Relaxed structures: Zn0.0625Cd0.9375Se/MgSe on MgSe0.6875Te0.3125(001)

Each layer is strained to the substrate's lattice, and an alloy is one quasirandom cell.

Bulk MgSe, strained in its (001) plane (MgSe), relaxed in r2SCAN+rVV10:
{"group": "I-4m2", "cell": {"a": 4.311, "c": 5.676}, "sites": [["Mg", "2d", 0, 0.5, 0.75], ["Se", "2b", 0, 0, 0.5]]}

A superlattice of the two layers (22 Cd, 24 Mg, 48 Se and 2 Zn atoms), relaxed in r2SCAN:
96
Lattice="8.6211 0 0 0 8.6211 0 0 0 35.2408" pbc="T T T"
Zn 0 0 0.738
Cd 4.311 0 0.74
Cd 0 4.31 0.716
Cd 4.311 4.311 0.719
Se 2.043 0 2.154
Se 6.578 0 2.154
Se 2.156 4.31 2.249
Se 6.465 4.31 2.249
Cd 2.138 2.128 3.745
Cd 6.483 2.128 3.745
Cd 2.138 6.493 3.745
Cd 6.483 6.493 3.745
Se 4.311 2.15 5.275
Se 0 2.156 5.307
Se 0 6.465 5.307
Se 4.311 6.471 5.275
Cd 0 0 6.837
Cd 4.31 0 6.825
Cd 0 4.311 6.847
Cd 4.311 4.31 6.837
Se 2.157 0 8.365
Se 6.465 0 8.365
Se 2.149 4.31 8.397
Se 6.472 4.31 8.397
Cd 2.127 2.138 9.926
Cd 6.494 2.138 9.926
Cd 2.127 6.483 9.926
Cd 6.494 6.483 9.926
Se 4.311 2.156 11.421
Se 4.311 6.466 11.421
Se 0 2.042 11.519
Se 0 6.579 11.519
Zn 0 0 12.932
Cd 0 4.31 12.929
Cd 4.311 4.311 12.948
Cd 4.311 0 12.953
Se 2.036 0 14.354
Se 6.585 0 14.354
Se 2.151 4.311 14.469
Se 6.47 4.311 14.469
Cd 2.13 2.12 15.956
Cd 6.491 2.12 15.956
Cd 2.13 6.501 15.956
Cd 6.491 6.501 15.956
Se 0 2.147 17.537
Se 4.311 2.133 17.48
Se 0 6.474 17.537
Se 4.311 6.488 17.48
Mg 0 0 18.943
Mg 4.311 0 18.916
Mg 0 4.311 18.923
Mg 4.311 4.311 18.87
Se 2.163 0 20.342
Se 6.458 0 20.342
Se 2.169 4.311 20.319
Se 6.452 4.311 20.319
Mg 2.16 2.161 21.748
Mg 6.461 2.161 21.748
Mg 2.16 6.46 21.748
Mg 6.461 6.46 21.748
Se 0 2.156 23.163
Se 4.311 2.156 23.17
Se 0 6.465 23.163
Se 4.311 6.465 23.17
Mg 0 0 24.584
Mg 4.311 0 24.584
Mg 0 4.311 24.582
Mg 4.311 4.311 24.583
Se 2.158 0 26.006
Se 6.463 0 26.006
Se 2.156 4.311 25.997
Se 6.465 4.311 25.997
Mg 2.162 2.16 27.418
Mg 6.459 2.16 27.418
Mg 2.162 6.461 27.418
Mg 6.459 6.461 27.418
Se 0 2.163 28.821
Se 4.311 2.171 28.849
Se 4.311 6.45 28.849
Se 0 6.458 28.821
Mg 0 0 30.221
Mg 4.311 0 30.243
Mg 0 4.311 30.246
Mg 4.311 4.311 30.301
Se 2.146 0 31.64
Se 6.475 0 31.64
Se 2.127 4.311 31.701
Se 6.494 4.311 31.701
Mg 2.125 2.129 33.087
Mg 6.496 2.129 33.087
Mg 2.125 6.492 33.087
Mg 6.496 6.492 33.087
Se 4.311 2.15 34.431
Se 4.311 6.472 34.431
Se 0 2.037 34.551
Se 0 6.584 34.551
